Relaxed structures: Ni3Sn2 with Zn on 2 of 8 Sn sites

The cell and atoms relaxed within their starting symmetry. The learned potential PET-MAD chose the sites of any additives.

The crystal (Ni12Sn6Zn2), relaxed in r2SCAN:
{"group": "Pmc2_1", "cell": {"a": 5.114, "b": 8.006, "c": 6.968}, "sites": [["Ni", "2a", 0, 0.3784, 0.0933], ["Ni", "2b", 0.5, 0.1184, 0.9004], ["Ni", "4c", 0.2482, 0.3694, 0.7636], ["Ni", "4c", 0.2604, 0.1241, 0.2363], ["Sn", "2a", 0, 0.1049, 0.904], ["Sn", "2a", 0, 0.3364, 0.4447], ["Sn", "2b", 0.5, 0.3922, 0.0983], ["Zn", "2b", 0.5, 0.1499, 0.5594]]}
